Relaxed crystal structures

Li6Mn15O32 (P-1), relaxed in r2SCAN+U:
{"group": "P-1", "cell": {"a": 5.728, "b": 5.767, "c": 19.047, "alpha": 97.94, "beta": 89.63, "gamma": 119.27}, "sites": [["Li", "2i", 0.0214, 0.5685, 0.5924], ["Li", "2i", 0.2151, 0.9286, 0.1555], ["Li", "2i", 0.2999, 0.0753, 0.3506], ["Mn", "1a", 0, 0, 0], ["Mn", "1b", 0, 0, 0.5], ["Mn", "1c", 0, 0.5, 0], ["Mn", "1d", 0.5, 0, 0], ["Mn", "1h", 0.5, 0.5, 0.5], ["Mn", "2i", 0.1287, 0.7613, 0.8767], ["Mn", "2i", 0.2459, 0.0044, 0.7498], ["Mn", "2i", 0.2463, 0.4997, 0.7506], ["Mn", "2i", 0.258, 0.4986, 0.2496], ["Mn", "2i", 0.3664, 0.2388, 0.6202], ["O", "2i", 0.0237, 0.1138, 0.1848], ["O", "2i", 0.0387, 0.5771, 0.186], ["O", "2i", 0.0641, 0.6387, 0.6997], ["O", "2i", 0.0848, 0.1505, 0.696], ["O", "2i", 0.1416, 0.3387, 0.0586], ["O", "2i", 0.174, 0.9169, 0.5676], ["O", "2i", 0.194, 0.3553, 0.5585], ["O", "2i", 0.1907, 0.8821, 0.0537], ["O", "2i", 0.2974, 0.0915, 0.9416], ["O", "2i", 0.2982, 0.6558, 0.9422], ["O", "2i", 0.3074, 0.152, 0.4498], ["O", "2i", 0.3557, 0.6184, 0.4328], ["O", "2i", 0.4019, 0.8562, 0.8082], ["O", "2i", 0.4234, 0.3618, 0.8007], ["O", "2i", 0.4722, 0.4102, 0.3087], ["O", "2i", 0.4836, 0.8825, 0.3132]]}

Li6Mn15O32 (C2/m), relaxed in r2SCAN+U:
{"group": "C2/m", "cell": {"a": 11.501, "b": 11.421, "c": 8.252, "beta": 91.24}, "sites": [["Li", "4i", 0.3796, 0, 0.3781], ["Li", "8j", 0.1236, 0.2516, 0.8808], ["Mn", "2a", 0, 0, 0], ["Mn", "4f", 0.25, 0.25, 0.5], ["Mn", "4h", 0, 0.2475, 0.5], ["Mn", "4i", 0.2544, 0, 0.9949], ["Mn", "8j", 0.1256, 0.3782, 0.2413], ["Mn", "8j", 0.1278, 0.1265, 0.2455], ["O", "4i", 0.0187, 0, 0.2298], ["O", "4i", 0.2402, 0, 0.2322], ["O", "4i", 0.2612, 0, 0.7654], ["O", "4i", 0.4774, 0, 0.746], ["O", "8j", 0.0206, 0.2496, 0.2382], ["O", "8j", 0.1234, 0.1112, 0.0126], ["O", "8j", 0.1265, 0.3605, 0.4819], ["O", "8j", 0.1279, 0.1379, 0.474], ["O", "8j", 0.1426, 0.3807, 0.0214], ["O", "8j", 0.2418, 0.2483, 0.2673]]}
